Relaxed point defects in V3S4 (P63/m)

Each is one defect in a periodic cell, named by the atoms that it adds and removes. Nearby atoms may have rearranged, and its site needn't be the most stable one. Unless it was free, the lattice is the bulk crystal's, which may come from another functional.

One interstitial He atom (HeS32V24), relaxed in r2SCAN with the lattice free:
57
Lattice="-4.6312 -8.041 3.4881 4.6974 -8.0501 -3.4161 -0.032 -0.0582 13.7626" pbc="T T T"
S 2.827 -10.517 -0.838
S 1.236 -2.854 0.849
S 0.039 -10.723 0.876
S 1.568 -7.675 0.861
V -0.725 -6.963 0.862
V 1.793 -5.183 0.889
V -1.057 -3.881 0.89
S -1.188 -13.226 2.624
V 1.107 -12.205 2.582
V -1.745 -10.898 2.583
S 2.825 -10.525 2.601
V 0.771 -9.123 2.608
S -1.524 -8.409 2.611
S 0.009 -5.363 2.596
He 0.054 -16.096 3.492
S 0.033 -10.737 4.317
S 1.566 -7.691 4.301
V -0.729 -6.977 4.304
S -2.783 -5.575 4.311
V 1.787 -5.202 4.329
V -1.064 -3.895 4.33
S 1.23 -2.874 4.288
V 1.1 -12.22 6.023
V -1.75 -10.917 6.024
S 2.818 -10.54 6.043
S 0.003 -5.377 6.036
S -1.193 -13.246 6.063
V 0.767 -9.137 6.05
S -1.526 -8.425 6.052
S 1.559 -7.705 7.744
V -0.736 -6.991 7.744
S 1.222 -2.884 7.728
S 0.025 -10.753 7.757
S -2.785 -5.583 7.751
V 1.778 -5.214 7.77
V -1.07 -3.905 7.77
S -1.202 -13.261 9.505
V 1.09 -12.236 9.464
V -1.758 -10.931 9.463
S 2.808 -10.556 9.484
V 0.756 -9.152 9.491
S -1.539 -8.439 9.49
S -0.005 -5.391 9.477
S 0.015 -10.768 11.198
S 1.55 -7.72 11.185
V -0.746 -7.006 11.184
S -2.798 -5.602 11.191
V 1.769 -5.228 11.212
V -1.08 -3.922 11.211
S 1.212 -2.898 11.17
S -1.212 -13.275 12.947
V 1.08 -12.254 12.905
V -1.768 -10.944 12.905
V 0.746 -9.168 12.931
S -1.549 -8.454 12.931
S -0.015 -5.406 12.918
S -2.808 -5.619 14.632
